Relaxed point defects in Ga12SbP9As2 (P31m)

Each is one defect in a periodic cell, named by the atoms that it adds and removes. Nearby atoms may have rearranged, and its site needn't be the most stable one. Unless it was free, the lattice is the bulk crystal's, which may come from another functional.

As in place of one Ga atom (As7Ga35P27Sb3, charge +1, atomic moments summing to 0.5 μB), relaxed in r2SCAN+rVV10:
72
Lattice="10.1138 5.8392 0 0 11.6785 0 0 0 12.8495" pbc="T T T"
Ga 3.404 1.999 0.015
Ga 0.029 3.929 0.018
Ga 6.681 3.879 0.009
Ga 0.01 7.739 0.004
Ga 6.708 7.772 0.014
Ga 3.383 9.703 0.01
Sb 0.003 0.017 2.438
P 3.376 1.951 2.4
P 0 3.9 2.402
P 6.717 3.891 2.394
Sb 3.369 5.839 2.42
P 0.01 7.767 2.39
P 6.727 7.778 2.401
P 3.368 9.716 2.398
Sb 6.744 11.684 2.419
Ga 8.884 15.39 3.226
Ga 2.162 3.744 3.281
Ga 5.784 5.832 3.282
Ga 2.157 7.926 3.28
Ga 8.871 7.975 3.26
Ga 5.534 9.59 3.276
Ga 2.463 11.671 3.256
Ga 9.159 11.676 3.28
Ga 5.528 13.77 3.28
P 2.236 3.879 5.635
P 5.638 5.844 5.635
P 2.234 7.809 5.632
P 8.979 7.803 5.621
P 5.606 9.714 5.634
P 2.264 11.681 5.619
P 9.012 11.682 5.635
P 5.606 13.649 5.634
P 8.979 15.558 5.598
Ga 3.368 1.951 6.402
Ga 0 3.895 6.404
Ga 6.744 3.899 6.398
Ga 3.368 5.845 6.403
Ga 6.742 7.787 6.406
Ga 3.368 9.735 6.405
Ga 6.74 11.682 6.399
Ga 10.111 13.633 6.399
Ga 10.11 17.514 6.396
As 3.366 1.946 8.831
As 0 3.887 8.834
P 3.366 5.834 8.81
As 6.74 7.782 8.837
As 3.37 9.729 8.837
P 6.737 11.672 8.807
As 10.107 13.618 8.83
As 6.737 15.565 8.827
P 10.107 17.498 8.826
Ga 9.018 7.735 9.644
Ga 2.198 11.68 9.647
Ga 2.269 3.932 9.66
Ga 5.564 5.834 9.652
Ga 2.268 7.738 9.653
Ga 5.641 9.772 9.657
Ga 8.933 11.673 9.651
Ga 5.64 13.574 9.65
Ga 8.998 15.592 9.658
P 2.25 3.898 12.026
P 5.626 5.834 12.017
P 2.234 7.801 12.018
P 8.973 7.857 12.03
P 5.619 9.723 12.023
P 2.348 11.717 12.027
P 8.994 11.666 12.014
P 5.612 13.625 12.011
P 8.905 15.459 12.033
Ga 3.372 5.854 12.708
As 0.009 11.674 12.656
Ga 6.742 11.681 12.709

Sb in place of one Ga atom (As6Ga35P27Sb4, charge +2), loosely relaxed in r2SCAN+rVV10:
72
Lattice="10.1138 5.8392 0 0 11.6785 0 0 0 12.8495" pbc="T T T"
Ga 3.407 2.003 0.017
Ga 6.672 3.901 0.016
Ga 0.03 3.957 0.02
Ga 0.041 7.729 0.016
Ga 6.665 7.783 0.022
Ga 3.403 9.664 0.022
P 3.374 1.947 2.397
P -0.001 3.899 2.399
P 6.72 3.896 2.396
Sb 3.368 5.832 2.419
P 0.014 7.767 2.395
P 6.72 7.774 2.4
P 3.37 9.705 2.401
Sb 6.743 11.682 2.416
Sb 0.001 0.006 2.634
Ga 2.16 3.74 3.284
Ga 5.779 5.831 3.289
Ga 2.16 7.917 3.287
Ga 8.845 8.011 3.281
Ga 5.536 9.591 3.278
Ga 2.513 11.664 3.283
Ga 9.157 11.674 3.279
Ga 5.529 13.769 3.275
Ga 8.859 15.342 3.277
P 2.233 3.872 5.634
P 5.635 5.843 5.635
P 2.237 7.803 5.634
P 8.966 7.821 5.634
P 5.607 9.718 5.631
P 2.284 11.678 5.636
P 9.013 11.684 5.631
P 5.605 13.653 5.628
P 8.971 15.543 5.634
Ga 3.376 1.957 6.406
Ga 0.001 3.905 6.404
Ga 6.73 3.899 6.405
Ga 3.366 5.837 6.399
Ga 10.112 5.844 6.363
Ga 0.006 7.781 6.406
Ga 6.727 7.789 6.403
Ga 3.375 9.722 6.405
Ga 6.741 11.688 6.386
As 3.373 1.95 8.832
As 0 3.899 8.831
As 6.73 3.892 8.832
P 3.363 5.823 8.807
As 0.004 7.774 8.832
As 6.722 7.784 8.829
As 3.378 9.712 8.83
P 6.738 11.674 8.797
P 10.11 17.512 8.786
Ga 5.557 5.837 9.649
Ga 2.276 7.728 9.649
Ga 9.006 7.742 9.578
Ga 5.645 9.781 9.647
Ga 2.201 11.67 9.579
Ga 8.927 11.678 9.644
Ga 5.647 13.572 9.645
Ga 9.01 15.606 9.587
Ga 2.266 3.927 9.656
P 2.241 3.884 12.021
P 5.619 5.841 12.013
P 2.249 7.785 12.013
P 8.911 7.906 11.976
P 5.621 9.74 12.014
P 2.384 11.667 11.976
P 8.991 11.685 12.008
P 5.62 13.632 12.008
P 8.934 15.472 11.986
Ga 3.368 5.833 12.712
Ga 6.745 11.691 12.717
Sb 0.005 0.019 12.76

Sb in place of one Ga atom (As6Ga35P27Sb4, charge +1, atomic moments summing to 0.5 μB), relaxed in r2SCAN+rVV10:
72
Lattice="10.1138 5.8392 0 0 11.6785 0 0 0 12.8495" pbc="T T T"
Ga 3.428 2.008 0.022
Ga 6.66 3.87 0.018
Ga 0.024 3.956 0.023
Ga 0.011 7.715 0.01
Ga 6.682 7.784 0.019
Ga 3.41 9.686 0.016
P 3.376 1.951 2.404
P 6.719 3.892 2.4
Sb 3.367 5.84 2.412
P 0.006 7.769 2.396
P 6.726 7.779 2.404
P 3.369 9.716 2.402
P 10.113 9.741 2.405
Sb 6.743 11.685 2.415
Sb 0.001 0.01 2.521
Ga 2.162 3.747 3.279
Ga 5.779 5.833 3.28
Ga 2.157 7.924 3.278
Ga 8.867 7.982 3.272
Ga 5.535 9.592 3.277
Ga 2.473 11.67 3.273
Ga 9.156 11.677 3.281
Ga 5.528 13.769 3.28
Ga 8.877 15.379 3.263
P 2.235 3.88 5.631
P 5.635 5.845 5.63
P 2.235 7.807 5.629
P 8.976 7.81 5.632
P 5.608 9.716 5.633
P 2.272 11.682 5.634
P 9.01 11.682 5.633
P 5.607 13.647 5.631
P 8.976 15.554 5.629
Ga 3.373 1.959 6.399
Ga 0.002 3.902 6.402
Ga 6.733 3.899 6.397
Ga 3.367 5.844 6.402
Ga 10.112 5.841 6.413
Ga 0.001 7.785 6.399
Ga 6.735 7.788 6.403
Ga 3.373 9.729 6.402
Ga 6.74 11.683 6.401
As 3.373 1.955 8.821
As 0.005 3.896 8.825
As 6.726 3.889 8.819
P 3.364 5.831 8.812
As 0 7.772 8.823
As 6.729 7.781 8.827
As 3.376 9.719 8.827
P 6.737 11.672 8.811
P 10.109 17.502 8.856
Ga 9.003 7.759 9.626
Ga 2.227 11.68 9.625
Ga 8.986 15.573 9.634
Ga 2.268 3.929 9.663
Ga 5.563 5.834 9.654
Ga 2.269 7.738 9.654
Ga 5.641 9.77 9.656
Ga 8.936 11.674 9.651
Ga 5.641 13.577 9.652
P 2.248 3.894 12.028
P 5.625 5.833 12.019
P 2.232 7.803 12.018
P 8.893 7.977 11.996
P 5.62 9.722 12.021
P 2.507 11.709 11.986
P 8.994 11.669 12.013
P 5.614 13.629 12.013
P 8.832 15.336 11.99
Sb 0.015 11.664 12.608
Ga 3.368 5.853 12.702
Ga 6.742 11.682 12.708

Ga in place of one P atom (As6Ga37P26Sb3, charge -2), relaxed in r2SCAN+rVV10:
72
Lattice="10.1138 5.8392 0 0 11.6785 0 0 0 12.8495" pbc="T T T"
Ga 3.362 13.603 0
P 3.393 1.961 2.419
P 0.002 3.881 2.393
Sb 3.376 5.841 2.397
Sb 10.102 5.837 2.393
P 0.003 7.773 2.39
P 6.752 7.783 2.387
P 3.381 9.701 2.417
Sb 6.734 11.681 2.405
P 6.746 15.57 2.394
Ga 2.424 11.67 3.234
Ga 2.173 3.746 3.268
Ga 5.798 5.838 3.259
Ga 2.161 7.925 3.27
Ga 8.907 7.919 3.268
Ga 5.535 9.573 3.271
Ga 9.159 11.665 3.26
Ga 5.534 13.781 3.276
Ga 8.914 15.425 3.265
P 2.233 3.887 5.624
P 5.646 5.844 5.627
P 2.232 7.795 5.625
P 8.98 7.814 5.625
P 5.623 9.713 5.627
P 2.275 11.685 5.605
P 9.014 11.679 5.633
P 5.627 13.648 5.627
P 8.979 15.542 5.626
Ga 3.383 1.964 6.383
Ga 0.002 3.894 6.418
Ga 6.747 3.897 6.414
Ga 3.373 5.841 6.41
Ga 10.109 5.84 6.382
Ga 0.002 7.785 6.416
Ga 6.749 7.79 6.417
Ga 3.378 9.727 6.38
Ga 6.744 11.68 6.415
As 0.006 3.88 8.845
P 3.37 5.828 8.817
As 6.746 7.792 8.842
As 3.362 9.726 8.783
P 6.733 11.668 8.826
As 3.366 13.615 8.786
As 10.107 13.613 8.843
As 6.743 15.565 8.837
P 10.109 17.501 8.766
Ga 2.289 3.907 9.682
Ga 5.573 5.84 9.67
Ga 2.282 7.749 9.668
Ga 9.028 7.713 9.682
Ga 5.607 9.765 9.687
Ga 2.187 11.67 9.683
Ga 8.934 11.663 9.683
Ga 5.619 13.583 9.677
Ga 9.017 15.618 9.676
P 2.264 3.9 12.042
P 5.633 5.847 12.035
P 2.252 7.786 12.027
P 8.97 7.781 12.042
P 5.596 9.709 12.047
Ga 2.274 11.695 12.028
P 8.995 11.664 12.043
P 5.619 13.665 12.037
P 8.957 15.555 12.038
Ga 3.355 5.851 12.676
Ga 0.025 11.664 12.658
Ga 6.716 11.681 12.683
Ga 0.013 3.868 12.827
Ga 0.006 7.786 12.823
Ga 6.754 7.815 12.819
Ga 3.332 9.765 12.845
Ga 6.749 15.564 12.832

Ga in place of one P atom (As6Ga37P26Sb3, charge -1, atomic moments summing to 0.6 μB), relaxed in r2SCAN+rVV10:
72
Lattice="10.1138 5.8392 0 0 11.6785 0 0 0 12.8495" pbc="T T T"
Ga 3.357 1.975 0.079
P -0.001 3.891 2.397
Sb 3.378 5.835 2.406
P 0.014 7.777 2.387
P 6.757 7.772 2.393
P 3.398 9.701 2.409
Sb 0.015 11.683 2.374
Sb 6.743 11.678 2.412
P 6.745 15.568 2.39
P 3.391 1.964 2.451
Ga 8.917 15.422 3.243
Ga 2.161 3.751 3.285
Ga 5.797 5.831 3.266
Ga 2.169 7.924 3.268
Ga 8.914 7.922 3.262
Ga 5.55 9.57 3.275
Ga 2.439 11.656 3.253
Ga 9.163 11.675 3.266
Ga 5.546 13.773 3.288
P 2.236 3.874 5.64
P 5.646 5.837 5.628
P 2.235 7.791 5.622
P 8.979 7.814 5.617
P 5.625 9.712 5.627
P 2.271 11.673 5.615
P 9.017 11.682 5.633
P 5.615 13.642 5.641
P 8.977 15.541 5.606
Ga 0.001 3.896 6.414
Ga 3.373 5.834 6.408
Ga 10.099 5.835 6.36
Ga 0.005 7.788 6.41
Ga 6.747 7.784 6.407
Ga 3.381 9.717 6.376
Ga 6.747 11.679 6.413
Ga 3.372 13.621 6.414
Ga 6.747 15.569 6.411
P 10.06 5.814 8.743
P 3.364 5.804 8.817
As 6.729 7.779 8.828
As 3.368 9.701 8.782
As 10.112 9.721 8.84
P 6.732 11.662 8.825
As 3.332 13.571 8.837
As 10.112 13.612 8.836
As 6.716 15.544 8.837
Ga 9.007 7.723 9.65
Ga 2.273 3.894 9.687
Ga 5.565 5.83 9.663
Ga 2.283 7.728 9.663
Ga 5.616 9.759 9.674
Ga 2.114 11.592 9.656
Ga 8.934 11.67 9.672
Ga 5.602 13.559 9.679
Ga 8.993 15.599 9.654
P 5.636 5.847 12.028
P 2.271 7.812 12.025
P 8.946 7.846 12.011
P 5.649 9.712 12.035
Ga 2.297 11.686 12.023
P 9.012 11.706 12.032
P 5.603 13.651 12.043
P 8.989 15.587 12.018
P 2.25 3.905 12.05
Ga 10.089 5.928 12.642
Ga 3.369 5.862 12.692
Ga 6.745 11.692 12.696
Ga 0.003 3.912 12.839
Ga 6.753 3.9 12.837
Ga 0.029 7.816 12.829
Ga 6.747 7.801 12.84
Ga 3.426 9.762 12.845

Ga in place of one As atom (As5Ga37P27Sb3, charge -2), relaxed in r2SCAN+rVV10:
72
Lattice="10.1138 5.8392 0 0 11.6785 0 0 0 12.8495" pbc="T T T"
Sb 3.376 5.852 2.412
P 0.004 7.777 2.394
P 6.736 7.773 2.391
P 3.368 9.73 2.402
P 10.105 9.721 2.386
Sb 0.008 11.67 2.412
Sb 6.74 11.677 2.41
P 3.375 13.614 2.392
P 6.737 15.562 2.397
Ga 2.166 3.745 3.251
Ga 5.794 5.829 3.279
Ga 2.153 7.936 3.28
Ga 8.894 7.921 3.26
Ga 5.537 9.576 3.278
Ga 2.424 11.676 3.283
Ga 9.162 11.67 3.264
Ga 5.526 13.766 3.279
Ga 8.906 15.414 3.275
P 2.236 3.883 5.589
P 5.647 5.842 5.633
P 2.239 7.812 5.636
P 8.983 7.81 5.596
P 5.615 9.711 5.637
P 2.269 11.689 5.638
P 9.024 11.676 5.599
P 5.604 13.643 5.635
P 8.979 15.547 5.633
Ga 3.36 1.977 6.421
Ga 6.741 3.891 6.416
Ga 3.371 5.828 6.407
Ga 10.097 5.852 6.409
Ga 6.769 7.784 6.418
Ga 3.375 9.743 6.415
Ga 6.767 11.683 6.414
Ga 10.107 13.61 6.416
Ga 0.008 3.894 6.478
As 3.348 1.994 8.848
Ga 0.008 3.859 8.819
P 3.401 5.846 8.813
As 6.771 7.771 8.843
As 3.376 9.749 8.839
P 6.748 11.686 8.821
As 10.098 13.591 8.841
As 6.735 15.556 8.844
P 10.089 17.474 8.815
Ga 2.179 3.985 9.646
Ga 5.575 5.855 9.642
Ga 2.271 7.743 9.634
Ga 9.085 7.783 9.641
Ga 5.665 9.768 9.641
Ga 8.982 11.565 9.637
Ga 2.181 11.708 9.636
Ga 5.612 13.551 9.635
Ga 9.026 15.573 9.643
P 2.255 3.889 12.037
P 5.63 5.84 12.018
P 2.241 7.803 12.017
P 8.972 7.787 12.029
P 5.621 9.725 12.024
P 2.256 11.689 12.018
P 9.004 11.696 12.029
P 5.609 13.636 12.016
P 8.985 15.563 12.021
Ga 3.37 5.842 12.701
Ga 10.107 5.848 12.7
Ga 6.754 11.689 12.698
Ga 3.372 1.961 12.843
Ga 6.739 3.892 12.835
Ga 6.749 7.78 12.843
Ga 3.372 9.741 12.836
Ga 10.11 9.735 12.83
Ga 10.109 13.625 12.844

Ga in place of one As atom (As5Ga37P27Sb3, charge -1, atomic moments summing to 0.6 μB), relaxed in r2SCAN+rVV10:
72
Lattice="10.1138 5.8392 0 0 11.6785 0 0 0 12.8495" pbc="T T T"
Ga 3.382 1.952 0
P 6.741 3.892 2.396
Sb 3.377 5.85 2.407
P 0.002 7.781 2.392
P 6.737 7.779 2.39
P 3.364 9.726 2.401
P 10.109 9.731 2.389
Sb 0.01 11.674 2.414
Sb 6.735 11.678 2.411
P 3.38 13.61 2.392
Ga 2.171 3.741 3.243
Ga 8.897 7.928 3.249
Ga 5.793 5.834 3.277
Ga 2.152 7.931 3.276
Ga 5.532 9.579 3.275
Ga 2.427 11.674 3.281
Ga 9.158 11.677 3.259
Ga 5.531 13.774 3.273
Ga 8.908 15.417 3.274
P 2.243 3.881 5.584
P 5.648 5.85 5.636
P 2.239 7.813 5.634
P 8.985 7.819 5.591
P 5.614 9.719 5.635
P 2.279 11.691 5.637
P 9.019 11.686 5.595
P 5.611 13.654 5.628
P 8.985 15.556 5.635
Ga 3.371 1.977 6.409
Ga 0.012 3.906 6.438
Ga 6.747 3.899 6.409
Ga 3.368 5.83 6.398
Ga 10.108 5.863 6.387
Ga 6.77 7.795 6.4
Ga 3.375 9.74 6.41
Ga 6.761 11.692 6.401
Ga 10.11 13.615 6.409
Ga 0.002 3.91 8.789
P 3.358 5.799 8.814
As 6.769 7.797 8.832
As 3.361 9.707 8.833
P 0.007 11.669 8.803
P 6.715 11.692 8.811
As 3.382 13.626 8.836
As 10.083 13.574 8.839
As 6.747 15.568 8.836
Ga 2.252 7.709 9.643
Ga 5.636 9.777 9.649
Ga 2.21 11.676 9.646
Ga 2.2 3.869 9.689
Ga 5.565 5.837 9.651
Ga 9.051 7.739 9.707
Ga 8.903 11.567 9.669
Ga 5.633 13.573 9.65
Ga 9.025 15.587 9.652
P 5.637 5.847 12.017
P 2.238 7.801 12.015
P 5.615 9.729 12.022
P 2.269 11.683 12.019
P 8.992 11.7 12.04
P 5.615 13.646 12.017
P 8.989 15.568 12.021
P 2.263 3.884 12.057
P 8.988 7.796 12.055
Ga 3.379 5.853 12.699
Ga 0.013 11.679 12.704
Ga 6.742 11.691 12.703
Ga 0.007 3.918 12.845
Ga 6.745 3.899 12.84
Ga 6.741 7.793 12.845
Ga 3.371 9.734 12.842
Ga 10.111 13.63 12.846

Ga in place of one Sb atom (As6Ga37P27Sb2, charge -1, atomic moments summing to 0.6 μB), relaxed in r2SCAN+rVV10:
72
Lattice="10.1138 5.8392 0 0 11.6785 0 0 0 12.8495" pbc="T T T"
Ga 0.007 0.01 0.026
Ga 6.76 7.794 -0.001
Ga 0.007 0.017 2.385
Sb 3.362 5.818 2.412
P 6.746 7.783 2.396
P 3.373 9.732 2.395
P 10.086 9.678 2.395
Sb 6.745 11.676 2.419
P 3.335 13.57 2.397
P 10.113 13.644 2.391
P 6.771 15.581 2.391
Ga 2.143 3.712 3.243
Ga 5.788 5.837 3.248
Ga 8.939 7.742 3.221
Ga 2.164 7.928 3.246
Ga 2.24 11.601 3.229
Ga 5.529 9.567 3.26
Ga 9.169 11.656 3.261
Ga 5.516 13.764 3.26
Ga 8.971 15.513 3.263
P 2.232 3.871 5.614
P 5.643 5.849 5.618
P 2.241 7.812 5.616
P 8.975 7.805 5.611
P 5.608 9.714 5.625
P 2.269 11.678 5.615
P 9.019 11.685 5.626
P 5.608 13.653 5.624
P 8.989 15.568 5.627
Ga 0.008 0.023 6.409
Ga 6.748 3.907 6.396
Ga 3.369 5.841 6.385
Ga 0.007 7.798 6.398
Ga 6.756 7.792 6.402
Ga 3.368 9.747 6.403
Ga 10.107 9.724 6.395
Ga 6.743 11.683 6.389
Ga 3.365 13.62 6.394
P 3.367 5.83 8.804
As 6.746 7.78 8.83
As 3.369 9.729 8.83
As 10.111 9.721 8.826
P -0.001 11.673 8.816
P 6.741 11.67 8.807
As 3.368 13.618 8.825
As 10.111 13.626 8.828
As 6.747 15.567 8.826
Ga 2.267 3.925 9.661
Ga 5.569 5.836 9.659
Ga 2.272 7.74 9.661
Ga 9.016 7.734 9.683
Ga 5.64 9.764 9.665
Ga 2.195 11.675 9.678
Ga 8.944 11.673 9.66
Ga 5.642 13.579 9.66
Ga 9.014 15.613 9.68
P 2.246 3.891 12.025
P 5.637 5.846 12.021
P 2.244 7.807 12.024
P 8.997 7.786 12.031
P 5.618 9.728 12.027
P 2.246 11.684 12.028
P 9.009 11.683 12.025
P 5.614 13.644 12.026
P 8.997 15.585 12.032
Ga 3.376 5.85 12.699
Ga 6.747 11.686 12.703
Ga 10.11 9.724 12.845
Ga 3.371 9.752 12.848
Ga 3.365 13.618 12.844
Ga 10.11 13.644 12.839
Ga 6.759 15.579 12.838

Ga in place of one Sb atom (As16Ga97P72Sb7, charge -2), relaxed in r2SCAN+rVV10:
192
Lattice="-10.1138 -5.8392 -12.8495 -10.1138 -5.8392 12.8495 -16.8564 5.8392 0" pbc="T T T"
Ga -10.113 -5.834 -12.784
P -20.22 -3.891 -10.459
P -13.45 -3.88 -10.453
P -23.603 -1.913 -10.45
P -16.858 -1.938 -10.459
Ga -26.966 -0.002 -10.434
Ga -11.217 -3.921 -9.655
Ga -28.078 -1.917 -9.654
Ga -24.753 0.003 -9.654
Ga -14.397 -5.835 -9.614
Ga -18.062 -3.741 -9.592
Ga -21.459 -2.102 -9.597
Ga -14.689 -2.121 -9.598
P -21.328 -5.838 -7.228
P -14.572 -5.839 -7.237
P -24.742 -3.859 -7.235
P -17.993 -3.871 -7.226
P -11.246 -3.874 -7.248
P -28.101 -1.958 -7.248
P -21.369 -1.965 -7.229
P -14.617 -1.973 -7.231
P -24.704 0.002 -7.248
P -17.953 0 -7.228
P -21.37 1.968 -7.229
Ga -16.838 -5.835 -6.466
Ga -10.113 -5.834 -6.475
Ga -26.983 -3.866 -6.46
Ga -20.232 -3.885 -6.452
Ga -13.459 -3.895 -6.46
Ga -10.119 -1.969 -6.46
Ga -30.313 -1.943 -6.461
Ga -23.614 -1.922 -6.46
Ga -16.849 -1.946 -6.452
Ga -20.231 0 -6.465
Ga -23.614 1.926 -6.46
As -20.225 -7.789 -4.023
As -13.484 -7.786 -4.025
P -23.596 -5.836 -4.044
P -16.852 -5.837 -4.046
P -10.113 -5.835 -4.044
As -33.716 -3.897 -4.024
As -26.971 -3.893 -4.023
As -20.228 -3.891 -4.021
As -13.487 -3.892 -4.023
As -6.744 -3.893 -4.024
As -23.599 -1.948 -4.023
As -16.857 -1.944 -4.02
As -10.11 -1.945 -4.023
P -20.228 0.007 -4.046
P -13.482 0.003 -4.046
As -16.857 1.951 -4.021
As -20.223 3.893 -4.023
Ga -24.696 -7.742 -3.189
Ga -17.952 -7.743 -3.188
Ga -28.144 -5.836 -3.191
Ga -21.398 -5.841 -3.187
Ga -14.652 -5.84 -3.19
Ga -31.445 -3.928 -3.188
Ga -24.701 -3.933 -3.19
Ga -17.954 -3.936 -3.19
Ga -11.212 -3.935 -3.196
Ga -28.066 -1.897 -3.196
Ga -21.329 -1.898 -3.193
Ga -14.582 -1.902 -3.191
Ga -7.839 -1.905 -3.191
Ga -24.775 0 -3.195
Ga -18.03 0.006 -3.187
Ga -11.284 -0.002 -3.189
Ga -21.332 1.911 -3.187
Ga -14.586 1.905 -3.183
P -21.342 -9.74 -0.825
P -24.726 -7.801 -0.827
P -17.988 -7.804 -0.829
P -34.851 -5.836 -0.824
P -28.084 -5.838 -0.825
P -21.335 -5.841 -0.825
P -14.598 -5.838 -0.826
P -31.478 -3.878 -0.825
P -24.727 -3.883 -0.826
P -17.983 -3.882 -0.825
P -11.243 -3.877 -0.828
P -28.102 -1.958 -0.829
P -21.356 -1.956 -0.828
P -14.615 -1.954 -0.826
P -7.869 -1.955 -0.826
P -24.707 0.004 -0.828
P -17.966 0.01 -0.825
P -11.226 0.004 -0.824
P -4.472 0.001 -0.827
P -21.352 1.966 -0.825
P -14.62 1.97 -0.825
P -7.87 1.956 -0.825
P -17.971 3.908 -0.825
Ga -30.348 -5.835 -0.15
Ga -10.113 -5.838 -0.161
Ga -20.227 0.006 -0.15
Ga -13.492 0.014 -0.151
Ga -23.596 -5.843 -0.15
Ga -16.862 -5.849 -0.15
Ga -6.728 0.001 -0.15
Ga -23.572 -9.733 0.005
Ga -26.966 -7.782 -0.009
Ga -20.235 -7.804 0.006
Ga -13.489 -7.787 -0.009
Ga -33.726 -3.912 0.007
Ga -26.969 -3.892 -0.011
Ga -20.229 -3.894 -0.008
Ga -13.485 -3.891 -0.011
Ga -6.734 -3.889 -0.009
Ga -23.598 -1.945 -0.011
Ga -16.86 -1.938 -0.009
Ga -10.11 -1.942 -0.01
Ga -16.869 1.973 0.009
Ga -10.115 1.955 -0.008
Ga -20.199 3.897 0.007
Ga -13.499 3.92 0.008
P -20.251 -7.807 2.398
P -13.484 -7.783 2.391
Sb -16.867 -5.853 2.416
Sb -30.353 -5.838 2.414
Sb -23.595 -5.85 2.415
Sb -10.115 -5.841 2.404
P -33.721 -3.923 2.398
P -26.967 -3.889 2.391
P -20.228 -3.886 2.392
P -13.482 -3.888 2.39
P -6.74 -3.892 2.391
P -23.601 -1.944 2.391
P -16.858 -1.946 2.391
P -10.112 -1.942 2.39
Sb -20.227 0.008 2.414
Sb -13.494 0.011 2.414
Sb -6.725 0 2.415
P -16.879 1.97 2.401
P -20.195 3.887 2.398
Ga -18.086 -7.967 3.237
Ga -14.712 2.131 3.238
Ga -21.161 -5.855 3.251
Ga -27.93 -5.835 3.255
Ga -14.44 -5.836 3.256
Ga -31.578 -3.736 3.253
Ga -24.804 -3.75 3.26
Ga -18.065 -3.742 3.259
Ga -11.321 -3.739 3.26
Ga -28.184 -2.095 3.26
Ga -21.435 -2.089 3.257
Ga -14.695 -2.091 3.258
Ga -7.948 -2.092 3.256
Ga -24.55 0.006 3.259
Ga -17.793 0.019 3.253
Ga -11.069 0.006 3.256
Ga -21.427 2.124 3.254
P -17.993 -7.814 5.614
P -21.321 -5.845 5.619
P -14.586 -5.839 5.62
P -24.735 -3.872 5.624
P -17.992 -3.87 5.625
P -11.25 -3.869 5.623
P -28.107 -1.964 5.622
P -21.363 -1.969 5.622
P -14.619 -1.962 5.623
P -7.873 -1.963 5.62
P -24.698 0.001 5.622
P -17.953 0.006 5.621
P -21.36 1.974 5.621
Ga -13.491 -7.79 6.4
Ga -23.593 -5.845 6.385
Ga -16.864 -5.85 6.384
Ga -10.113 -5.837 6.399
Ga -26.971 -3.892 6.403
Ga -20.231 -3.898 6.398
Ga -13.488 -3.891 6.401
Ga -6.736 -3.888 6.399
Ga -23.598 -1.947 6.404
Ga -16.858 -1.939 6.397
Ga -10.109 -1.943 6.4
Ga -20.225 0.004 6.385
Ga -13.493 0.019 6.385
P -16.853 -5.838 8.804
P -10.113 -5.836 8.808
As -20.229 -3.89 8.83
As -13.482 -3.894 8.828
As -23.602 -1.945 8.829
As -16.857 -1.946 8.829
P -20.229 0.006 8.803
Ga -14.654 -5.841 9.664
Ga -17.955 -3.937 9.66
Ga -11.212 -3.934 9.684
Ga -28.068 -1.898 9.683
Ga -21.33 -1.897 9.661
Ga -24.775 0.001 9.684
P -21.364 -1.954 12.023
